Relaxed structures: P21/m ZrSe3(001) on C2/m Al2O3(100)

3 cells of ZrSe3(001) on 4 of Al2O3(100), with [100] along [001]; the film is strained by +3.5% and +2.9% in the plane and −1.4% along its normal. The learned potential PET-MAD placed the film on the substrate, for up to three pairs of terminations. DFT then relaxed up to 6 Å on each side of the interface, with the rest of the substrate held and the rest of the film rigid, and the same atoms of each slab alone.

The strained slab of P21/m ZrSe3(001) alone (54 Se and 18 Zr atoms), relaxed in r2SCAN+rVV10:
72
Lattice="0 5.6097 0 -11.6114 0 0 0 0 38.4" pbc="T T F"
Se -11.593 1.636 6.832
Se -7.723 1.637 6.832
Se -3.852 1.636 6.832
Se -11.6 3.982 6.84
Se -7.729 3.983 6.841
Se -3.859 3.983 6.84
Zr -9.661 2.805 8.438
Zr -5.791 2.805 8.438
Zr -1.92 2.805 8.438
Se -9.661 0.005 9.368
Se -5.791 0.005 9.368
Se -1.92 0.005 9.368
Se -11.596 2.805 10.389
Se -7.726 2.805 10.389
Se -3.855 2.805 10.389
Zr -11.596 0.005 11.318
Zr -7.726 0.005 11.318
Zr -3.855 0.005 11.318
Se -9.662 4.417 12.895
Se -5.791 4.417 12.895
Se -1.921 4.417 12.895
Se -9.661 1.156 12.953
Se -5.791 1.156 12.953
Se -1.921 1.156 12.953
Se -11.597 2.929 16.12
Se -7.727 2.929 16.12
Se -3.857 2.929 16.12
Se -11.596 5.277 16.175
Se -7.726 5.277 16.175
Se -3.855 5.277 16.175
Zr -9.661 4.081 17.754
Zr -5.79 4.081 17.754
Zr -1.92 4.081 17.754
Se -9.661 1.283 18.693
Se -5.79 1.283 18.693
Se -1.92 1.283 18.693
Se -11.596 4.079 19.707
Se -7.726 4.079 19.707
Se -3.855 4.079 19.707
Zr -11.596 1.282 20.646
Zr -7.726 1.282 20.646
Zr -3.855 1.282 20.646
Se -9.662 0.085 22.223
Se -5.791 0.085 22.223
Se -1.921 0.085 22.223
Se -9.661 2.434 22.281
Se -5.791 2.434 22.281
Se -1.921 2.434 22.281
Se -11.597 4.206 25.448
Se -7.727 4.206 25.448
Se -3.857 4.206 25.448
Se -11.596 0.945 25.503
Se -7.726 0.945 25.503
Se -3.855 0.945 25.503
Zr -9.661 5.359 27.082
Zr -5.79 5.359 27.082
Zr -1.92 5.359 27.082
Se -9.661 2.559 28.029
Se -5.791 2.559 28.029
Se -1.92 2.559 28.029
Se -11.597 5.356 29.026
Se -7.726 5.356 29.026
Se -3.856 5.356 29.026
Zr -11.598 2.557 29.978
Zr -7.727 2.557 29.978
Zr -3.857 2.557 29.978
Se -9.668 1.383 31.575
Se -5.798 1.383 31.575
Se -1.927 1.383 31.575
Se -9.657 3.72 31.591
Se -5.786 3.72 31.591
Se -1.916 3.72 31.591
